Relaxed point defects in HfCs2I6 (Fm-3m)

Each is one defect in a periodic cell, named by the atoms that it adds and removes. Nearby atoms may have rearranged, and its site needn't be the most stable one. Unless it was free, the lattice is the bulk crystal's, which may come from another functional.

One I vacancy (Cs12Hf6I35, charge +1), relaxed in r2SCAN+rVV10:
53
Lattice="11.5796 -5.7898 5.7898 11.5796 5.7898 -5.7898 5.7898 11.5796 5.7898" pbc="T T T"
I 11.773 5.803 -3.06
Cs 8.634 2.801 -2.8
Cs 14.546 8.8 -2.767
I 8.634 5.747 -0.054
I 14.422 0.005 -0.006
I 20.125 -0.002 0.006
Hf 22.792 0.005 -0.005
I 11.574 2.844 -0.003
I 5.713 2.932 0.025
I 17.376 2.946 0.016
I 20.214 5.741 -0.033
Hf 5.784 5.782 0.006
I 14.528 5.787 -0.001
Hf 17.365 5.793 -0.01
I 17.399 8.63 0.002
I 11.611 8.737 -0.016
Hf 11.574 11.579 0.006
I 14.426 11.633 0.043
I 17.568 14.642 -0.018
Cs 14.534 -2.775 2.774
I 11.58 0.004 2.836
I 5.824 5.815 2.847
I 17.355 5.802 2.831
Cs 8.755 8.561 2.776
I 23.169 11.576 2.838
I 5.706 0.004 2.924
Cs 8.698 2.881 2.897
Cs 14.465 2.909 2.895
I 11.607 5.776 2.944
I 23.148 5.767 2.949
Cs 14.486 8.682 2.901
Cs 20.256 8.685 2.877
I 11.498 11.574 2.857
I 17.367 11.58 2.94
I 17.374 0.018 2.954
Cs 20.222 2.99 2.967
Cs 20.332 14.363 3.002
I 11.771 -3.052 5.79
I 14.524 0.001 5.773
I 17.355 2.84 5.805
I 11.568 2.956 5.782
I 8.737 5.783 5.79
Hf 11.575 5.799 5.78
I 14.423 5.826 5.83
I 20.314 5.808 5.786
I 23.161 8.631 5.762
I 11.496 8.655 5.761
I 17.373 8.74 5.785
I 14.52 11.58 5.786
Hf 17.366 11.582 5.783
Cs 14.434 2.826 8.588
Cs 14.418 8.777 8.587
I 17.551 5.788 8.838

One Hf vacancy (Cs12Hf5I36, charge -4), relaxed in r2SCAN+rVV10:
53
Lattice="11.5796 -5.7898 5.7898 11.5796 5.7898 -5.7898 5.7898 11.5796 5.7898" pbc="T T T"
Cs 14.217 8.469 -3.16
I 11.597 5.802 -2.683
I 3.119 -0.017 0.015
Hf 11.578 0.004 -0.005
I 14.419 0.013 -0.013
I 11.576 2.83 0.017
I 5.86 2.949 -0.048
I 17.323 2.998 0.021
Hf 5.792 5.779 -0.012
Hf 17.37 5.81 0.02
I 17.326 8.668 0.02
I 14.409 11.527 -0.028
Hf 11.58 11.587 0.007
I 17.386 14.256 -0.021
I 8.619 5.818 0.051
I 14.541 5.845 0.076
I 20.198 5.872 0.054
I 11.53 8.758 0.071
Cs 14.704 14.743 2.617
Cs 20.016 14.726 2.639
Cs 20.524 2.633 2.675
I 11.578 0.029 2.822
Cs 8.655 2.915 2.849
I 5.739 5.713 2.817
I 11.648 11.623 2.837
I 23.107 11.567 2.789
I 17.299 -0.043 2.95
Cs 14.506 2.852 2.913
I 11.535 5.769 2.909
I 17.412 5.808 2.877
Cs 14.443 8.729 2.874
Cs 20.296 8.666 2.936
I 5.844 0.019 2.997
I 23.21 5.856 2.968
I 17.368 11.562 2.958
Cs 8.929 -3.144 3.144
Cs 8.426 8.947 3.103
I 17.419 2.818 5.713
I 8.749 5.708 5.732
I 14.406 5.74 5.703
I 20.332 5.76 5.733
I 11.566 -2.676 5.798
I 14.544 0.05 5.81
I 11.624 2.912 5.772
Hf 11.578 5.771 5.768
I 11.627 8.583 5.765
I 23.089 8.628 5.826
I 17.371 8.756 5.762
I 14.528 11.569 5.797
I 25.831 11.598 5.762
I 17.354 5.776 8.457
Cs 14.734 3.107 8.936
Cs 20.035 8.413 8.95

One interstitial I atom (Cs12Hf6I37, charge +1), relaxed in r2SCAN+rVV10:
55
Lattice="11.5796 -5.7898 5.7898 11.5796 5.7898 -5.7898 5.7898 11.5796 5.7898" pbc="T T T"
I 11.646 5.667 -3.042
Cs 14.542 8.726 -2.785
I 20.527 0.193 -0.057
I 11.592 2.825 -0.117
I 5.715 2.895 -0.073
I 14.518 0.1 -0.04
I 17.659 3.061 -0.039
Hf 5.788 5.732 -0.05
I 8.648 5.691 -0.037
I 14.373 5.665 -0.037
Hf 17.104 5.806 0
I 11.62 8.714 0
I 17.307 14.245 -0.04
I 19.968 6.532 0.066
I 17.162 8.648 0.062
I 14.475 11.506 0.111
Hf 11.652 11.57 0.056
I 11.69 0.073 2.734
Cs 8.742 2.939 2.685
I 5.816 5.709 2.797
I 17.271 5.753 2.819
Cs 8.756 8.533 2.809
I 23.266 11.56 2.831
I 17.44 0.021 2.895
Cs 14.516 2.839 2.902
I 11.624 5.704 2.926
I 11.592 11.537 2.876
I 17.456 11.494 2.9
Cs 20.365 14.344 2.866
Cs 14.484 14.419 2.917
I 5.738 0.047 2.955
I 23.318 5.845 3.03
Cs 14.456 8.668 2.956
Cs 20.255 2.807 3.139
Cs 20.431 8.813 3.09
I 12.445 -3.328 5.676
I 14.548 0.021 5.734
I 14.479 5.713 5.749
I 20.391 5.817 5.746
I 11.622 8.549 5.741
Hf 5.899 11.187 5.721
I 8.733 11.173 5.744
I 14.592 11.552 5.75
Hf 17.442 11.58 5.716
I 10.188 -1.513 5.755
I 17.402 2.788 5.791
I 11.677 2.879 5.804
I 8.793 5.667 5.763
Hf 11.634 5.702 5.766
I 23.361 8.642 5.817
I 17.482 8.73 5.774
Cs 14.503 8.586 8.384
Cs 20.479 8.751 8.428
Cs 14.522 2.855 8.638
I 17.465 5.559 8.689

One interstitial I atom (Cs12Hf6I37, charge -1), relaxed in r2SCAN+rVV10:
55
Lattice="11.5796 -5.7898 5.7898 11.5796 5.7898 -5.7898 5.7898 11.5796 5.7898" pbc="T T T"
Cs 8.645 2.907 -2.876
I 11.31 6.187 -2.943
Cs 14.428 8.744 -2.872
Cs 13.75 3.715 -2.293
I 20.207 5.71 -0.081
I 14.423 0.103 0.017
I 20.274 0.078 0.02
Hf 23.086 0.083 -0.023
I 5.803 2.894 -0.027
I 17.215 2.983 0.041
Hf 5.818 5.74 -0.027
Hf 17.39 5.803 0.027
I 17.435 8.637 -0.032
I 14.416 11.597 0.039
I 2.768 0.031 0.114
I 8.63 5.758 0.057
I 11.568 8.778 0.097
I 11.382 2.815 0.214
I 17.348 14.615 0.158
I 14.55 6.04 0.262
I 21.442 13.166 1.969
I 11.562 -0.135 2.824
Cs 8.64 2.597 2.814
I 5.734 5.683 2.802
Cs 20.407 8.927 2.771
I 23.837 10.91 2.828
I 17.403 -0.006 2.93
Cs 20.163 3.02 2.883
I 11.664 5.713 2.946
I 17.529 5.844 2.858
Cs 14.734 8.759 2.856
I 11.55 11.653 2.87
I 5.646 -0.055 2.977
Cs 14.419 2.927 2.958
I 23.14 5.814 2.974
Cs 8.77 8.605 3.024
I 17.44 11.704 2.958
I 8.705 5.361 5.172
I 11.989 8.651 5.264
I 11.605 2.905 5.64
I 14.443 5.735 5.632
I 11.56 -2.885 5.654
I 14.545 -0.066 5.706
I 17.462 8.724 5.722
I 14.549 11.504 5.736
I 17.415 2.794 5.78
I 20.306 5.787 5.825
Hf 23.134 5.812 5.83
Hf 17.396 11.546 5.791
Hf 11.478 5.865 5.895
I 23.13 8.636 5.851
Cs 14.252 8.539 8.549
Cs 14.75 2.6 8.587
I 17.349 5.728 8.741
Cs 20.264 8.667 8.66

One interstitial Cs atom (Cs13Hf6I36, charge +1), relaxed in r2SCAN+rVV10:
55
Lattice="11.5796 -5.7898 5.7898 11.5796 5.7898 -5.7898 5.7898 11.5796 5.7898" pbc="T T T"
I 11.588 5.748 -3.286
Cs 8.681 2.895 -2.89
Cs 14.459 8.681 -2.904
I 17.413 14.489 -0.164
I 11.556 2.497 -0.041
I 17.567 2.948 0.02
I 5.597 2.957 0.012
I 8.257 5.776 -0.001
Cs 11.575 5.792 0.005
I 14.897 5.772 -0.032
Hf 17.747 5.785 -0.008
I 20.51 5.777 0.014
I 17.544 8.613 -0.025
I 11.624 9.081 0.016
I 14.451 11.731 0.043
I 11.542 -0.148 2.774
I 5.603 5.764 2.823
I 17.546 5.77 2.83
I 17.176 0.033 2.948
Cs 8.704 2.896 2.898
Cs 14.452 2.891 2.898
Cs 20.286 2.902 2.89
Cs 8.695 8.684 2.891
Cs 14.48 8.68 2.887
Cs 20.273 8.685 2.908
I 17.335 11.42 2.91
I 11.613 11.718 2.877
Cs 20.255 14.468 2.894
I 5.99 0.016 2.954
I 23.191 5.964 3.011
I 23.098 11.634 3.088
I 11.581 5.845 3.29
I 11.613 -3.019 5.649
I 8.66 11.533 5.648
I 26.172 11.547 5.624
I 17.318 8.486 5.715
Hf 17.321 11.238 5.734
I 14.499 11.428 5.739
I 14.226 0.012 5.775
Hf 16.988 -0.004 5.785
I 17.182 2.833 5.768
I 20.38 5.941 5.809
Hf 23.21 6.131 5.842
I 20.148 11.422 5.764
I 11.542 3.015 5.935
I 8.712 5.825 5.92
I 23.203 8.88 5.87
I 14.363 5.815 5.969
I 11.543 8.669 5.954
Hf 11.532 5.845 6.129
I 17.435 5.715 8.499
Cs 14.463 2.913 8.685
Cs 14.496 8.665 8.682
Cs 20.247 8.674 8.665
Hf 17.42 5.731 11.247

One interstitial Hf atom (Cs12Hf7I36, charge +4), loosely relaxed in r2SCAN+rVV10:
55
Lattice="11.5796 -5.7898 5.7898 11.5796 5.7898 -5.7898 5.7898 11.5796 5.7898" pbc="T T T"
Cs 14.532 8.715 -2.935
I 11.555 5.767 -2.839
I 2.78 0.013 0.034
I 8.803 0.027 0.012
I 14.385 0.061 0.017
I 5.831 2.974 -0.004
I 11.603 2.954 0.021
I 17.318 3.003 -0.003
I 8.752 5.772 0.02
Hf 11.58 5.787 -0.004
I 14.411 5.8 -0.036
Hf 17.656 5.798 -0.018
I 20.366 5.795 -0.004
I 11.566 8.618 -0.027
I 17.32 8.596 -0.006
I 14.359 11.55 -0.011
I 17.345 14.567 0.027
I 20.353 0.009 0.058
I 11.594 0.019 2.793
I 5.834 5.793 2.806
I 11.61 5.805 2.826
I 17.317 5.798 2.777
Cs 20.228 8.692 2.849
I 11.559 11.53 2.796
Cs 20.302 14.436 2.807
Cs 8.654 -2.856 2.889
Cs 14.505 -2.906 2.94
Cs 8.628 2.858 2.926
Cs 14.547 2.858 2.931
Cs 20.19 2.931 2.855
Cs 14.514 8.77 2.923
Cs 14.438 14.385 2.862
I 5.75 -0.003 2.974
I 17.423 0 3.007
I 23.14 5.774 2.996
Cs 8.647 8.717 2.976
I 17.397 11.615 2.991
I 23.205 11.585 3.005
I 8.801 5.777 5.747
I 14.385 5.762 5.728
I 11.602 8.587 5.749
I 11.561 -3 5.829
I 14.371 -0.003 5.79
Hf 17.078 -0.018 5.8
I 17.414 2.776 5.797
I 11.601 2.998 5.756
I 20.357 5.721 5.758
Hf 23.143 6.087 5.791
I 17.426 8.577 5.775
I 23.104 8.793 5.8
Hf 17.388 11.283 5.789
Hf 11.597 5.791 6.086
I 17.316 5.78 8.582
Cs 14.51 2.857 8.691
Hf 17.353 5.786 11.29

Hf in place of one Cs atom (Cs11Hf7I36, charge +3), relaxed in r2SCAN+rVV10:
54
Lattice="11.5796 -5.7898 5.7898 11.5796 5.7898 -5.7898 5.7898 11.5796 5.7898" pbc="T T T"
I 10.865 5.736 -2.792
Hf 12.625 7.915 -2.699
I 14.392 6.845 -0.924
I 11.132 8.553 -0.272
I 17.19 3.204 -0.122
Hf 17.846 5.979 -0.119
I 17.636 8.724 -0.054
I 14.544 0.014 0.032
I 11.737 2.838 0.013
I 5.706 2.877 -0.043
Hf 5.718 5.691 0.015
Hf 11.696 11.503 0.051
I 8.559 5.626 0.196
I 20.524 5.808 0.221
I 17.493 14.586 0.177
I 22.955 2.837 0.475
I 14.435 11.296 0.513
I 2.575 0.54 1.084
I 17.051 5.902 2.587
Cs 14.666 -2.676 2.698
I 11.595 -0.071 2.832
Cs 8.897 2.929 2.842
Cs 19.688 2.929 2.827
I 5.54 5.721 2.821
Cs 20.324 8.974 2.822
I 11.196 11.347 2.756
I 23.188 11.646 2.817
I 17.516 -0.082 2.914
I 6.157 0.11 2.904
Cs 14.501 2.857 2.906
I 11.782 5.856 2.918
Cs 8.558 8.353 2.866
Cs 20.352 14.311 2.934
I 24.267 4.991 3.035
I 17.511 11.589 2.956
Cs 14.299 14.254 3.105
Cs 14.524 8.683 3.221
I 20.547 5.889 5.139
I 14.51 0.022 5.534
I 23.428 8.455 5.498
I 26.091 11.624 5.533
I 8.828 5.821 5.688
I 14.642 11.584 5.747
I 17.396 2.797 5.775
I 11.682 3.01 5.79
Hf 11.668 5.85 5.767
I 11.556 8.699 5.816
I 17.514 8.722 5.765
Hf 28.816 11.518 5.795
Hf 17.495 11.56 5.786
I 14.512 5.857 5.882
Cs 14.622 2.953 8.42
Cs 14.486 8.757 8.486
I 17.862 5.984 8.936
